Relaxed structures: Fm-3m KH(100) on Pm-3m PbTiO3(100)

1 cell of KH(100) on 1 of PbTiO3(100), with [01-1] along [010]; the film is strained by −1.2% and −1.2% in the plane and +0.4% along its normal. The learned potential PET-MAD placed the film on the substrate, for up to three pairs of terminations. DFT then relaxed up to 6 Å on each side of the interface, with the rest of the substrate held and the rest of the film rigid, and the same atoms of each slab alone.

The interface (7 H, 7 K, 15 O, 5 Pb and 5 Ti atoms), relaxed in r2SCAN+rVV10:
39
Lattice="3.9296 0 0 0 3.9296 0 0 0 50.4" pbc="T T F"
Pb 0.438 0.048 7.007
O 1.829 1.958 6.993
O 3.89 1.934 8.914
Ti 2.093 1.986 8.867
O 1.842 3.921 8.876
Pb 0.21 0.032 10.922
O 1.879 1.951 10.889
O 1.965 0 12.85
O 0 1.965 12.85
Ti 1.965 1.965 12.85
Pb 0 0 14.815
O 1.965 1.965 14.815
O 1.965 0 16.78
O 0 1.965 16.78
Ti 1.965 1.965 16.78
Pb 0 0 18.744
O 1.965 1.965 18.744
O 0.036 1.918 20.697
Ti 1.898 2.025 20.693
O 2.018 3.898 20.699
Pb 3.771 0.137 22.717
O 2.041 1.899 22.675
Ti 1.864 2.06 24.6
O 0.038 1.936 24.673
O 1.998 3.895 24.669
K 3.909 0.02 26.563
H 1.973 1.957 26.559
H 3.923 0.003 29.375
K 1.958 1.968 29.364
K 3.927 0.001 32.171
H 1.963 1.965 32.171
H 3.927 0.001 34.994
K 1.963 1.965 34.994
K 3.927 0.001 37.817
H 1.963 1.965 37.817
H 3.929 0.008 40.624
K 1.968 1.972 40.621
H 1.955 1.967 43.403
K 3.926 0.002 43.451

The strained slab of Fm-3m KH(100) alone (7 H and 7 K atoms), relaxed in r2SCAN+rVV10:
14
Lattice="3.9296 0 0 0 3.9296 0 0 0 30.24" pbc="T T F"
K 3.917 0.003 6.678
H 1.951 1.965 6.723
H 3.917 0.001 9.484
K 1.956 1.967 9.492
H 1.968 1.962 12.282
K 0.003 3.926 12.282
K 1.968 1.962 15.105
H 0.003 3.926 15.105
H 1.968 1.962 17.928
K 0.003 3.926 17.928
H 0.004 0.005 20.735
K 1.973 1.968 20.732
H 1.961 1.963 23.515
K 0.002 3.928 23.562

The interface (7 H, 7 K, 15 O, 5 Pb and 5 Ti atoms), relaxed in r2SCAN+rVV10:
39
Lattice="3.9296 0 0 0 3.9296 0 0 0 50.4" pbc="T T F"
O 0.057 2.022 6.648
O 2.028 0.051 6.653
Ti 1.885 1.895 6.793
Pb 3.807 3.829 8.484
O 2.018 2.011 8.617
O 2.021 0.035 10.617
Ti 1.895 1.903 10.637
O 0.043 2.012 10.615
Pb 0 0 12.558
O 1.965 1.965 12.558
O 1.965 0 14.523
O 0 1.965 14.523
Ti 1.965 1.965 14.523
Pb 0 0 16.487
O 1.965 1.965 16.487
O 1.965 0 18.452
O 0 1.965 18.452
Ti 1.965 1.965 18.452
O 1.886 1.965 20.411
Pb 0.177 3.927 20.392
Ti 2.08 1.963 22.41
O 3.883 1.965 22.368
O 1.862 3.929 22.405
O 1.804 1.964 24.333
Pb 0.387 3.925 24.299
K 2.587 1.954 26.866
H 0.668 3.919 26.904
H 2.595 1.95 29.688
K 0.632 3.916 29.701
K 2.597 1.94 32.5
H 0.632 3.905 32.5
H 2.597 1.94 35.323
K 0.632 3.905 35.323
K 2.597 1.94 38.146
H 0.632 3.905 38.146
K 0.637 3.911 40.95
H 2.598 1.948 40.953
H 0.625 3.906 43.732
K 2.596 1.942 43.78
